Relaxed structures: I4/mcm Fe2B(211) on P4/nmm CuMnAs(001)

2 cells of Fe2B(211) on 4 of CuMnAs(001), with [11-3] along [100]; the film is strained by +3.7% and +0.9% in the plane and −2.5% along its normal. The learned potential PET-MAD placed the film on the substrate, for up to three pairs of terminations. DFT then relaxed up to 6 Å on each side of the interface, with the rest of the substrate held and the rest of the film rigid, and the same atoms of each slab alone.

The interface (16 As, 24 B, 16 Cu, 48 Fe and 16 Mn atoms), relaxed in r2SCAN+rVV10:
120
Lattice="-7.5535 0 0 -3.7767 -7.5535 0 0 0 38.4" pbc="T T F"
As -7.553 -3.777 7.499
As -3.777 -3.777 7.499
As -3.777 0 7.499
As 0 0 7.499
Mn -9.442 -5.665 7.973
Mn -5.665 -5.665 7.973
Mn -5.665 -1.888 7.973
Mn -1.888 -1.888 7.973
Mn -7.553 -3.777 9.983
Mn -3.777 -3.777 9.983
Mn -3.777 0 9.983
Mn 0 0 9.983
As -9.442 -5.665 10.457
As -5.665 -5.665 10.457
As -5.665 -1.888 10.457
As -1.888 -1.888 10.457
Cu -7.553 -5.665 12.113
Cu -3.777 -5.665 12.113
Cu -5.665 -3.777 12.113
Cu -1.888 -3.777 12.113
Cu -7.553 -1.888 12.113
Cu -3.777 -1.888 12.113
Cu -5.665 0 12.113
Cu -1.888 0 12.113
As -7.564 -3.771 13.718
As -7.554 -7.524 13.827
As -3.784 -7.506 13.811
As -3.763 -3.753 13.83
Mn -5.671 -1.872 14.125
Mn -1.887 -1.851 14.237
Mn -9.437 -5.639 14.305
Mn -5.657 -5.625 14.264
Mn -7.551 -3.705 16.151
Mn -7.633 -7.508 16.391
Mn -3.808 -7.362 16.371
Mn -3.8 -3.575 16.386
As -5.823 -1.785 16.555
As -1.863 -1.773 16.734
As -9.447 -5.582 16.832
As -5.693 -5.493 16.756
Cu -5.965 -3.602 18.326
Cu -5.775 -7.216 18.402
Cu -8.663 -3.9 18.399
Cu -7.717 -1.536 18.531
Cu -3.726 -5.066 18.564
Cu -5.238 -1.209 18.703
Cu -8.209 -6.339 18.816
Cu -2.894 -2.263 18.848
Fe -10.336 -7.059 20.224
B -6.611 -6.559 20.226
B -8.53 -2.776 20.168
Fe -4.59 -3.289 20.344
Fe -7.153 -4.446 20.455
Fe -9.733 -4.576 20.569
Fe -3.993 -0.759 20.643
Fe -1.49 -0.662 20.558
Fe -4.79 -5.691 20.806
Fe -6.622 -1.943 20.781
B -8.288 -6.239 20.942
B -2.601 -2.476 20.962
B -3.036 -5.893 22.075
B -4.901 -2.103 22.1
Fe -6.608 -6.492 22.301
Fe -8.474 -2.72 22.273
Fe -6.038 -3.934 22.52
Fe -3.515 -3.822 22.497
Fe -5.421 -0.034 22.456
Fe -0.358 -0.161 22.557
Fe -8.589 -5.062 22.795
Fe -2.916 -1.3 22.816
B -6.55 -1.86 22.948
B -4.672 -5.641 22.964
B -6.815 -5.292 24.059
B -1.149 -1.524 24.062
Fe -10.454 -5.897 24.193
Fe -4.792 -2.12 24.198
Fe -7.976 -7.086 24.494
Fe -5.463 -7.027 24.501
Fe -7.342 -3.251 24.493
Fe -2.299 -3.311 24.504
Fe -4.839 -4.464 24.798
Fe -6.728 -0.69 24.8
B -8.601 -5.031 25.009
B -2.936 -1.254 25.009
B -2.952 -4.738 25.984
B -4.84 -0.961 25.984
Fe -6.731 -5.316 26.145
Fe -1.066 -1.539 26.145
Fe -9.256 -6.48 26.469
Fe -4.217 -6.479 26.473
Fe -6.106 -2.702 26.473
Fe -3.59 -2.703 26.469
Fe -8.63 -3.867 26.797
Fe -2.965 -0.09 26.797
B -4.856 -4.445 26.959
B -6.744 -0.668 26.959
B -6.76 -4.152 27.934
B -1.095 -0.375 27.934
Fe -2.986 -4.73 28.096
Fe -4.875 -0.953 28.096
Fe -8.026 -5.893 28.424
Fe -5.511 -5.894 28.419
Fe -7.399 -2.118 28.419
Fe -2.361 -2.116 28.424
Fe -10.55 -7.057 28.747
Fe -4.885 -3.281 28.747
B -8.665 -3.859 28.909
B -2.999 -0.082 28.909
B -8.681 -7.343 29.884
B -3.015 -3.566 29.884
Fe -6.795 -4.144 30.046
Fe -1.13 -0.367 30.046
Fe -9.319 -5.308 30.37
Fe -4.281 -5.307 30.374
Fe -6.169 -1.53 30.374
Fe -3.654 -1.532 30.37
Fe -6.805 -6.471 30.697
Fe -8.694 -2.695 30.697
B -10.585 -7.05 30.859
B -4.92 -3.273 30.859

The strained slab of I4/mcm Fe2B(211) alone (24 B and 48 Fe atoms), relaxed in r2SCAN+rVV10:
72
Lattice="-7.5535 0 0 -3.7767 -7.5535 0 0 0 24" pbc="T T F"
B -6.555 -6.542 6.737
B -8.443 -2.765 6.737
Fe -10.204 -7.025 6.801
Fe -4.539 -3.249 6.801
Fe -7.131 -4.423 6.965
Fe -1.466 -0.646 6.965
Fe -9.642 -4.535 7.145
Fe -3.976 -0.758 7.145
B -8.205 -6.227 7.314
B -2.54 -2.45 7.314
Fe -4.752 -5.686 7.35
Fe -6.64 -1.909 7.35
B -3.012 -5.868 8.598
B -4.901 -2.091 8.598
Fe -6.564 -6.489 8.814
Fe -8.453 -2.712 8.814
Fe -6.004 -3.93 9.03
Fe -3.487 -3.791 8.961
Fe -0.339 -0.153 9.03
Fe -5.375 -0.015 8.961
Fe -8.558 -5.075 9.288
Fe -2.893 -1.298 9.288
B -4.633 -5.627 9.492
B -6.521 -1.85 9.492
B -6.766 -5.282 10.567
B -1.101 -1.505 10.567
Fe -10.406 -5.885 10.702
Fe -4.741 -2.109 10.702
Fe -7.922 -7.074 11.005
Fe -5.407 -7.02 11.006
Fe -2.257 -3.298 11.005
Fe -7.295 -3.243 11.006
Fe -4.792 -4.454 11.305
Fe -6.68 -0.677 11.305
B -8.553 -5.021 11.512
B -2.888 -1.244 11.512
B -2.904 -4.728 12.488
B -4.792 -0.951 12.488
Fe -6.683 -5.306 12.649
Fe -1.018 -1.529 12.649
Fe -9.208 -6.47 12.973
Fe -4.169 -6.469 12.977
Fe -6.058 -2.692 12.977
Fe -3.542 -2.693 12.973
Fe -8.582 -3.856 13.301
Fe -2.917 -0.08 13.301
B -4.808 -4.434 13.463
B -6.697 -0.658 13.463
B -6.712 -4.142 14.438
B -1.047 -0.365 14.438
Fe -2.938 -4.72 14.6
Fe -4.827 -0.943 14.6
Fe -7.978 -5.883 14.927
Fe -5.463 -5.884 14.923
Fe -7.351 -2.107 14.923
Fe -2.313 -2.106 14.927
Fe -10.502 -7.047 15.251
Fe -4.837 -3.271 15.251
B -8.617 -3.849 15.413
B -2.952 -0.072 15.413
B -8.633 -7.332 16.388
B -2.967 -3.556 16.388
Fe -6.747 -4.134 16.55
Fe -1.082 -0.357 16.55
Fe -9.271 -5.298 16.874
Fe -4.233 -5.297 16.878
Fe -6.121 -1.52 16.878
Fe -3.606 -1.521 16.874
Fe -6.758 -6.461 17.201
Fe -8.646 -2.684 17.201
B -10.537 -7.039 17.363
B -4.872 -3.263 17.363

The interface (16 As, 24 B, 16 Cu, 48 Fe and 16 Mn atoms), relaxed in r2SCAN+rVV10:
120
Lattice="-7.5535 0 0 -3.7767 -7.5535 0 0 0 38.4" pbc="T T F"
Cu -7.553 -5.665 7.609
Cu -3.777 -5.665 7.609
Cu -5.665 -3.777 7.609
Cu -1.888 -3.777 7.609
Cu -7.553 -1.888 7.609
Cu -3.777 -1.888 7.609
Cu -5.665 0 7.609
Cu -1.888 0 7.609
As -7.553 -3.777 9.264
As -3.777 -3.777 9.264
As -3.777 0 9.264
As 0 0 9.264
Mn -9.442 -5.665 9.739
Mn -5.665 -5.665 9.739
Mn -5.665 -1.888 9.739
Mn -1.888 -1.888 9.739
Mn -7.553 -3.777 11.748
Mn -3.777 -3.777 11.748
Mn -3.777 0 11.748
Mn 0 0 11.748
As -9.442 -5.665 12.223
As -5.665 -5.665 12.223
As -5.665 -1.888 12.223
As -1.888 -1.888 12.223
Cu -1.865 -0.002 13.842
Cu -3.756 -5.676 13.867
Cu -7.562 -5.645 13.863
Cu -9.428 -3.78 13.87
Cu -5.676 -3.772 13.863
Cu -7.543 -1.89 13.873
Cu -3.791 -1.901 13.858
Cu -5.679 -0.001 13.873
As -3.79 -3.776 15.514
As -3.777 0.001 15.467
As -7.547 -3.774 15.559
As -7.525 -0.002 15.564
Mn -5.636 -5.68 15.863
Mn -1.889 -1.883 15.884
Mn -9.423 -5.659 16.064
Mn -5.691 -1.889 16.057
Mn -7.38 -7.531 17.93
Mn -3.997 -3.708 18.018
Mn -3.795 -7.483 18.111
Mn -7.597 -3.714 18.105
As -5.583 -5.687 18.302
As -2.084 -2.021 18.318
As -9.288 -5.636 18.625
As -5.738 -1.713 18.625
B -4.762 -6.877 20.136
Fe -2.593 -3.635 20.242
B -6.666 -3.11 20.171
Fe -8.384 -7.415 20.279
Fe -5.292 -4.773 20.472
Fe -2.132 -1.118 20.528
Fe -7.789 -4.922 20.58
Fe -7.211 -0.996 20.553
Fe -10.398 -6.036 20.812
Fe -4.678 -2.317 20.789
B -6.411 -6.631 20.95
B -8.249 -2.818 20.964
B -8.628 -6.26 22.085
B -2.948 -2.486 22.051
Fe -4.689 -6.84 22.252
Fe -6.543 -3.058 22.255
Fe -4.095 -4.315 22.505
Fe -9.13 -4.18 22.479
Fe -5.974 -0.53 22.526
Fe -3.471 -0.423 22.463
Fe -6.657 -5.424 22.79
Fe -0.981 -1.654 22.8
B -10.283 -6.013 22.939
B -4.601 -2.241 22.932
B -4.884 -5.663 24.04
B -6.774 -1.887 24.046
Fe -8.513 -6.273 24.179
Fe -2.848 -2.491 24.169
Fe -6.035 -7.456 24.474
Fe -11.079 -7.392 24.468
Fe -7.917 -3.681 24.483
Fe -5.408 -3.617 24.462
Fe -2.905 -4.836 24.772
Fe -4.793 -1.065 24.777
B -6.662 -5.401 24.986
B -0.997 -1.624 24.986
B -8.567 -5.108 25.961
B -2.902 -1.331 25.961
Fe -4.793 -5.686 26.123
Fe -6.681 -1.909 26.123
Fe -7.317 -6.85 26.447
Fe -1.652 -3.074 26.447
Fe -9.832 -6.849 26.451
Fe -4.167 -3.072 26.451
Fe -6.692 -4.237 26.774
Fe -1.027 -0.46 26.774
B -2.918 -4.815 26.936
B -4.806 -1.038 26.936
B -4.822 -4.522 27.911
B -6.71 -0.745 27.911
Fe -8.601 -5.1 28.073
Fe -2.936 -1.323 28.073
Fe -6.087 -6.263 28.401
Fe -3.572 -6.264 28.397
Fe -7.976 -2.486 28.401
Fe -5.461 -2.488 28.397
Fe -8.612 -7.428 28.725
Fe -2.947 -3.651 28.725
B -6.726 -4.229 28.887
B -1.061 -0.452 28.887
B -8.63 -3.936 29.862
B -2.965 -0.159 29.862
Fe -4.856 -4.514 30.023
Fe -6.745 -0.737 30.023
Fe -7.381 -5.678 30.347
Fe -1.716 -1.902 30.347
Fe -9.896 -5.677 30.351
Fe -4.231 -1.9 30.351
Fe -4.867 -6.842 30.675
Fe -6.755 -3.065 30.675
B -8.646 -7.42 30.837
B -2.981 -3.643 30.837
